Relaxed structures: Im-3m Fe(100) on C2/m TiO(20-1)

3 cells of Fe(100) on 1 of TiO(20-1), with [01-1] along [010]; the film is strained by +3.6% and +2.2% in the plane and −3.2% along its normal. The learned potential PET-MAD placed the film on the substrate, for up to three pairs of terminations. DFT then relaxed up to 6 Å on each side of the interface, with the rest of the substrate held and the rest of the film rigid, and the same atoms of each slab alone.

The interface (Fe27O15Ti15), relaxed in r2SCAN+rVV10:
57
Lattice="4.1283 0 0 2.0641 6.2722 0 0 0 38.4" pbc="T T F"
O 4.122 0.028 7.625
O 2.061 1.86 7.636
O 4.119 4.126 7.655
Ti 4.124 6.035 7.73
Ti 4.122 2.164 7.766
Ti 2.06 2.054 9.694
Ti 4.126 4.051 9.698
Ti 2.061 6.241 9.711
O 4.125 6.194 9.7
O 2.061 4.139 9.785
Ti 4.125 1.941 11.661
O 2.061 2.069 11.775
O 4.128 4.072 11.782
O 2.058 6.206 11.784
Ti 2.064 4.197 11.892
O 4.128 2.008 13.763
Ti 2.064 2.087 13.842
Ti 4.129 4.121 13.828
Ti 2.065 6.158 13.804
O 4.128 6.237 13.907
Ti 2.065 4.021 15.684
O 2.066 2.055 15.891
O 4.13 4.262 15.908
O 2.065 6.133 15.91
Ti 2.065 0.095 16.019
O 4.131 2.068 17.811
O 2.067 4.168 17.771
Ti 4.131 0.024 18.037
Ti 2.067 2.071 18.015
Ti 4.131 4.138 18.053
Fe 4.132 6.247 19.607
Fe 4.133 2.074 19.792
Fe 2.069 4.162 19.793
Fe 2.069 6.246 21.05
Fe 2.069 2.041 21.062
Fe 4.133 4.177 21.067
Fe 4.134 2.057 22.448
Fe 2.07 4.152 22.449
Fe 4.134 6.244 22.442
Fe 2.07 2.058 23.82
Fe 4.134 4.15 23.82
Fe 2.07 6.241 23.813
Fe 4.134 2.058 25.183
Fe 2.07 4.149 25.183
Fe 4.134 6.24 25.183
Fe 2.07 2.058 26.565
Fe 4.134 4.149 26.565
Fe 2.07 6.24 26.565
Fe 4.134 2.058 27.947
Fe 2.07 4.149 27.947
Fe 4.134 6.24 27.947
Fe 2.07 2.058 29.329
Fe 4.134 4.149 29.329
Fe 2.07 6.24 29.329
Fe 4.134 2.058 30.711
Fe 2.07 4.149 30.711
Fe 4.134 6.24 30.711

The strained slab of Im-3m Fe(100) alone (Fe27), relaxed in r2SCAN+rVV10:
27
Lattice="4.1283 0 0 2.0641 6.2722 0 0 0 25.6" pbc="T T F"
Fe 4.135 2.052 7.365
Fe 2.07 4.143 7.365
Fe 4.134 6.234 7.365
Fe 2.07 2.052 8.643
Fe 4.134 4.143 8.643
Fe 2.07 6.234 8.643
Fe 4.135 2.052 10.047
Fe 2.07 4.143 10.047
Fe 4.135 6.234 10.047
Fe 2.07 2.052 11.425
Fe 4.135 4.143 11.425
Fe 2.07 6.234 11.425
Fe 4.135 2.052 12.8
Fe 2.07 4.143 12.8
Fe 4.135 6.234 12.8
Fe 2.07 2.052 14.182
Fe 4.134 4.143 14.182
Fe 2.07 6.234 14.182
Fe 4.135 2.052 15.564
Fe 2.07 4.143 15.564
Fe 4.135 6.234 15.564
Fe 2.07 2.052 16.946
Fe 4.134 4.143 16.946
Fe 2.07 6.234 16.946
Fe 4.135 2.052 18.327
Fe 2.07 4.143 18.327
Fe 4.135 6.234 18.327

The interface (Fe27O15Ti15), relaxed in r2SCAN+rVV10:
57
Lattice="4.1283 0 0 2.0641 6.2722 0 0 0 38.4" pbc="T T F"
O 4.12 1.949 7.476
O 2.057 4.112 7.459
Ti 2.053 2.026 7.805
Ti 2.052 6.131 7.787
Ti 4.121 4.067 7.866
Ti 4.128 2.046 9.708
Ti 4.124 6.106 9.659
O 2.064 1.974 9.803
O 4.118 4.082 9.798
O 2.059 6.196 9.798
Ti 2.058 1.984 11.844
Ti 4.129 4.036 11.824
O 4.129 6.154 11.792
O 2.063 4.091 11.913
Ti 2.066 6.209 11.857
Ti 4.127 1.9 13.77
O 2.063 2.064 13.885
O 4.128 4.034 13.871
O 2.063 6.19 13.887
Ti 2.063 4.202 14.04
O 4.13 2.022 15.884
Ti 4.129 4.113 15.911
Ti 2.063 6.175 15.9
Ti 2.065 2.106 15.955
O 4.128 6.216 16.093
O 2.065 2.017 17.946
O 4.129 4.216 17.948
O 2.064 6.056 17.922
Ti 2.065 3.981 18.209
Ti 2.065 0.03 18.277
Fe 2.066 1.991 19.925
Fe 2.065 6.209 19.94
Fe 4.13 4.062 19.955
Fe 2.067 4.084 21.245
Fe 4.13 2.001 21.257
Fe 4.13 6.197 21.268
Fe 2.066 2.006 22.627
Fe 4.131 4.095 22.634
Fe 2.067 6.181 22.637
Fe 4.131 2.004 24.017
Fe 2.067 4.089 24.009
Fe 4.131 6.186 24.013
Fe 2.067 2.001 25.377
Fe 4.131 4.092 25.377
Fe 2.067 6.182 25.377
Fe 4.131 2.001 26.759
Fe 2.067 4.092 26.759
Fe 4.131 6.182 26.759
Fe 2.067 2.001 28.14
Fe 4.131 4.092 28.14
Fe 2.067 6.182 28.14
Fe 4.131 2.001 29.522
Fe 2.067 4.092 29.522
Fe 4.131 6.182 29.522
Fe 2.067 2.001 30.904
Fe 4.131 4.092 30.904
Fe 2.067 6.182 30.904
